Relaxed structures: In0.875Ga0.125As/AlSb on Al0.5625Ga0.4375As0.3125Sb0.6875(001)

Each layer is strained to the substrate's lattice, and an alloy is one quasirandom cell.

Bulk In0.875Ga0.125As, strained in its (001) plane (16 As, 2 Ga and 14 In atoms), relaxed in r2SCAN+rVV10:
32
Lattice="8.4711 0 0 0 8.4711 0 0 0 12.1547" pbc="T T T"
Ga 4.259 4.255 0.729
In 8.457 4.255 0.732
In 8.453 8.448 0.731
In 4.253 8.453 0.731
As 2.22 4.25 2.159
As 6.257 4.236 2.188
As 2.117 8.464 2.25
As 6.353 0.001 2.279
In 2.136 2.142 3.769
In 6.336 2.141 3.776
In 2.135 6.334 3.763
In 6.335 6.332 3.769
As 4.245 2.118 5.347
As 8.462 2.127 5.318
As 0 6.343 5.289
As 4.235 6.354 5.318
In 4.257 4.253 6.867
In 8.448 4.253 6.859
In 4.255 8.453 6.872
In 8.447 8.452 6.867
As 2.125 0.001 8.386
As 2.116 4.235 8.356
As 6.353 4.333 8.447
As 6.339 8.37 8.476
In 2.141 2.136 9.905
In 6.333 2.133 9.903
In 2.136 6.336 9.905
Ga 6.335 6.332 9.906
As 8.373 6.351 11.307
As 0.002 2.116 11.395
As 4.331 6.259 11.395
As 4.238 2.216 11.483

Bulk AlSb, strained in its (001) plane (AlSb), relaxed in r2SCAN+rVV10:
{"group": "I-4m2", "cell": {"a": 4.236, "c": 6.334}, "sites": [["Al", "2d", 0, 0.5, 0.75], ["Sb", "2b", 0, 0, 0.5]]}

A superlattice of the two layers (24 Al, 24 As, 3 Ga, 21 In and 24 Sb atoms), relaxed in r2SCAN:
96
Lattice="8.4711 0 0 0 8.4711 0 0 0 37.2173" pbc="T T T"
In 0.002 0.004 0.716
In 4.233 0.005 0.72
In 0.002 4.23 0.717
Ga 4.234 4.231 0.714
As 6.354 0.006 2.248
As 2.216 4.223 2.17
As 6.254 4.23 2.155
As 2.116 0.013 2.262
In 6.335 6.332 3.745
In 2.136 2.14 3.798
In 6.335 2.14 3.764
In 2.134 6.332 3.751
As 8.45 2.128 5.324
As 8.467 6.341 5.277
As 4.238 6.353 5.306
As 4.256 2.118 5.353
In 4.26 4.257 6.868
In 8.444 4.256 6.859
In 4.259 8.448 6.872
In 8.443 8.448 6.865
As 2.124 0 8.384
As 2.115 4.236 8.357
As 6.353 4.334 8.453
As 6.34 8.368 8.48
In 2.14 2.135 9.909
In 6.335 2.131 9.908
In 2.134 6.337 9.908
Ga 6.335 6.332 9.912
As 8.372 6.352 11.315
As 0.002 2.114 11.407
As 4.331 6.262 11.398
As 4.239 2.214 11.49
Ga 4.262 4.258 12.885
In 8.454 4.259 12.896
In 4.257 8.45 12.897
In 8.449 8.444 12.9
As 2.223 4.262 14.313
As 6.254 4.242 14.358
As 2.119 8.452 14.412
As 6.352 8.468 14.459
In 2.141 2.147 15.899
In 6.332 2.146 15.947
In 2.141 6.33 15.941
In 6.332 6.328 15.958
As 0.014 2.14 17.476
As 4.223 2.124 17.523
As 0.006 6.333 17.495
As 4.231 6.349 17.542
Al 0.005 0.005 18.795
Al 4.231 0.005 18.837
Al 0.006 4.233 18.83
Al 4.231 4.233 18.849
Sb 2.107 0.002 20.403
Sb 6.365 0.004 20.394
Sb 2.113 4.235 20.421
Sb 6.359 4.233 20.411
Al 2.114 2.115 21.99
Al 6.358 2.115 21.985
Al 2.114 6.358 21.987
Al 6.358 6.358 21.98
Sb 4.237 2.116 23.566
Sb 8.47 2.117 23.572
Sb 4.238 6.356 23.563
Sb 8.469 6.355 23.57
Al 4.237 0 25.148
Al 0 4.236 25.15
Al 4.237 4.236 25.147
Al 0 0 25.15
Sb 2.118 0 26.729
Sb 6.354 0 26.73
Sb 2.117 4.236 26.732
Sb 6.355 4.236 26.733
Al 2.115 2.115 28.312
Al 6.357 2.115 28.313
Al 2.115 6.356 28.312
Al 6.357 6.356 28.313
Sb 0 2.108 29.902
Sb 4.236 2.115 29.887
Sb 0 6.363 29.901
Sb 4.236 6.356 29.886
Al 4.236 -0.001 31.47
Al 0 4.236 31.468
Al 4.236 4.236 31.459
Al 0 8.47 31.506
Sb 2.122 4.236 33.038
Sb 6.349 4.236 33.04
Sb 2.14 8.47 33.076
Sb 6.332 8.47 33.078
Al 2.143 2.135 34.64
Al 6.328 2.135 34.642
Al 2.143 6.335 34.642
Al 6.328 6.335 34.646
Sb 0.001 2.117 36.152
Sb 0.003 6.352 36.159
Sb 4.234 2.207 36.253
Sb 4.233 6.264 36.26
